Relaxed crystal structures

Ta5GaSn2 (I4/mcm), relaxed in PBEsol:
{"group": "I4/mcm", "cell": {"a": 10.522, "c": 5.145}, "sites": [["Ta", "4b", 0, 0.5, 0.25], ["Ta", "16k", 0.0712, 0.2184, 0], ["Ga", "4a", 0, 0, 0.25], ["Sn", "8h", 0.1689, 0.6689, 0]]}

Ta3GaSi (Cmmm), relaxed in r2SCAN:
{"group": "Cmmm", "cell": {"a": 9.516, "b": 9.649, "c": 3.485}, "sites": [["Ta", "4e", 0.25, 0.25, 0], ["Ta", "4h", 0.1663, 0, 0.5], ["Ta", "4j", 0, 0.3182, 0.5], ["Ga", "4g", 0.3731, 0, 0], ["Si", "4i", 0, 0.1251, 0]]}

Ta3GaSi (Pmc21), relaxed in r2SCAN:
{"group": "Pmc2_1", "cell": {"a": 3.501, "b": 6.779, "c": 6.746}, "sites": [["Ta", "2a", 0, 0.746, 0], ["Ta", "2b", 0.5, 0.912, 0.6789], ["Ta", "2b", 0.5, 0.5707, 0.3281], ["Ga", "2a", 0, 0.1225, 0.8743], ["Si", "2a", 0, 0.3772, 0.1267]]}

Ta4NiGa (P4/mcc), relaxed in r2SCAN:
{"group": "P4/mcc", "cell": {"a": 6.265, "c": 4.939}, "sites": [["Ta", "8m", 0.1467, 0.3337, 0], ["Ni", "2a", 0, 0, 0.25], ["Ga", "2c", 0.5, 0.5, 0.25]]}

Ta4NiGa (I422), relaxed in r2SCAN:
{"group": "I422", "cell": {"a": 6.235, "c": 4.981}, "sites": [["Ta", "8j", 0.1568, 0.6568, 0.25], ["Ni", "2a", 0, 0, 0], ["Ga", "2b", 0, 0, 0.5]]}
